Relaxed surfaces of Zn3Ni2Ge (Fd-3m)

Miller indices refer to the conventional cell with roughly a = 10.7 Å. A slab's termination, or an adsorbate's site, needn't be the most stable one. Unless it was free, the lattice is the bulk crystal's, which may come from another functional.

A (100) slab (8 Ge, 16 Ni and 24 Zn atoms), relaxed in r2SCAN+rVV10 with the first 31 atoms held:
48
Lattice="7.5761 0 0 0 7.5761 0 0 0 23.9854" pbc="T T F"
Ge 0.04 0 6.15
Ge 3.748 0 6.15
Ni 5.682 1.269 6.216
Zn 5.682 3.788 6.185
Ni 5.682 6.307 6.216
Ni 1.894 1.284 6.79
Zn 1.894 3.788 6.845
Ni 1.894 6.292 6.79
Zn 4.105 2.352 7.635
Zn 7.259 2.352 7.635
Zn 4.105 5.224 7.635
Zn 7.259 5.224 7.635
Zn 5.682 0 8.445
Ni 0.553 0 8.658
Ni 3.235 0 8.658
Ge 1.894 1.894 9.049
Ge 1.894 5.682 9.049
Ni 0.553 3.788 9.44
Ni 3.235 3.788 9.44
Zn 5.682 3.788 9.679
Zn 4.289 1.393 10.388
Zn 7.075 1.393 10.388
Zn 4.289 6.183 10.388
Zn 7.075 6.183 10.388
Zn 1.894 0 11.097
Ni 1.894 2.447 11.337
Ni 1.894 5.129 11.337
Ge 0 3.788 11.728
Ge 3.788 3.788 11.728
Ni 5.682 2.447 12.118
Ni 5.682 5.129 12.118
Zn 5.682 0 12.437
Zn 0.411 1.344 12.936
Zn 3.377 1.344 12.936
Zn 0.411 6.232 12.936
Zn 3.377 6.232 12.936
Zn 1.894 3.788 13.689
Ni 4.39 3.788 14.013
Ni 6.974 3.788 14.013
Ge 5.682 1.916 14.654
Ge 5.682 5.66 14.654
Ni 4.351 0 14.764
Ni 7.013 0 14.764
Zn 1.894 0 15.249
Zn 0.622 2.196 15.425
Zn 3.166 2.196 15.425
Zn 0.622 5.38 15.425
Zn 3.166 5.38 15.425

A (100) slab with O added as an adsorbate (8 Ge, 16 Ni, 1 O and 24 Zn atoms), relaxed in r2SCAN+rVV10 with the first 31 atoms held:
49
Lattice="7.5761 0 0 0 7.5761 0 0 0 23.9854" pbc="T T F"
Ge 0.04 0 6.15
Ge 3.748 0 6.15
Ni 5.682 1.269 6.216
Zn 5.682 3.788 6.185
Ni 5.682 6.307 6.216
Ni 1.894 1.284 6.79
Zn 1.894 3.788 6.845
Ni 1.894 6.292 6.79
Zn 4.105 2.352 7.635
Zn 7.259 2.352 7.635
Zn 4.105 5.224 7.635
Zn 7.259 5.224 7.635
Zn 5.682 0 8.445
Ni 0.553 0 8.658
Ni 3.235 0 8.658
Ge 1.894 1.894 9.049
Ge 1.894 5.682 9.049
Ni 0.553 3.788 9.44
Ni 3.235 3.788 9.44
Zn 5.682 3.788 9.679
Zn 4.289 1.393 10.388
Zn 7.075 1.393 10.388
Zn 4.289 6.183 10.388
Zn 7.075 6.183 10.388
Zn 1.894 0 11.097
Ni 1.894 2.447 11.337
Ni 1.894 5.129 11.337
Ge 0 3.788 11.728
Ge 3.788 3.788 11.728
Ni 5.682 2.447 12.118
Ni 5.682 5.129 12.118
Zn 5.682 0.003 12.384
Zn 0.412 6.238 12.916
Zn 3.376 6.238 12.916
Zn 0.466 1.357 13.009
Zn 3.322 1.357 13.009
Zn 1.894 3.781 13.665
Ni 4.385 3.76 14.017
Ni 6.979 3.76 14.017
Ge 5.682 1.856 14.564
Ge 5.682 5.605 14.689
Ni 4.37 7.518 14.71
Ni 6.994 7.518 14.71
Zn 0.626 5.343 15.403
Zn 3.162 5.343 15.403
Zn 1.894 7.506 15.373
Zn 0.448 2.318 15.571
Zn 3.34 2.318 15.571
O 1.894 1.564 16.485

A (100) slab with O added as an adsorbate (8 Ge, 16 Ni, 1 O and 24 Zn atoms), relaxed in r2SCAN+rVV10 with the first 31 atoms held:
49
Lattice="7.5761 0 0 0 7.5761 0 0 0 23.9854" pbc="T T F"
Zn 0.623 2.194 6.063
Zn 3.165 2.194 6.063
Zn 0.623 5.382 6.063
Zn 3.165 5.382 6.063
Zn 1.894 0 6.246
Ni 4.353 0 6.731
Ni 7.011 0 6.731
Ge 5.682 1.914 6.839
Ge 5.682 5.662 6.839
Ni 4.39 3.788 7.473
Ni 6.974 3.788 7.473
Zn 1.894 3.788 7.8
Zn 0.41 1.343 8.551
Zn 3.378 1.343 8.551
Zn 0.41 6.233 8.551
Zn 3.378 6.233 8.551
Zn 5.682 0 9.127
Ni 5.682 2.447 9.367
Ni 5.682 5.129 9.367
Ge 0 3.788 9.758
Ge 3.788 3.788 9.758
Ni 1.894 2.447 10.149
Ni 1.894 5.129 10.149
Zn 1.894 0 10.388
Zn 4.289 1.393 11.097
Zn 7.075 1.393 11.097
Zn 4.289 6.183 11.097
Zn 7.075 6.183 11.097
Zn 5.682 3.788 11.806
Ni 0.553 3.788 12.046
Ni 3.235 3.788 12.046
Ge 1.878 1.883 12.452
Ge 1.906 5.68 12.458
Ni 0.549 0.005 12.864
Ni 3.291 7.563 12.877
Zn 5.705 0.183 12.964
Zn 4.132 2.339 13.807
Zn 4.15 5.178 13.794
Zn 7.181 5.294 13.754
Zn 7.371 2.608 14.134
Ni 1.87 1.296 14.676
Zn 2.015 3.812 14.726
Ni 1.951 6.3 14.693
Ni 5.557 6.551 15.057
Ge 0.042 7.505 15.317
Ni 5.665 1.308 15.383
Ge 3.668 0.143 15.462
Zn 5.617 4.408 15.741
O 6.464 2.824 15.939
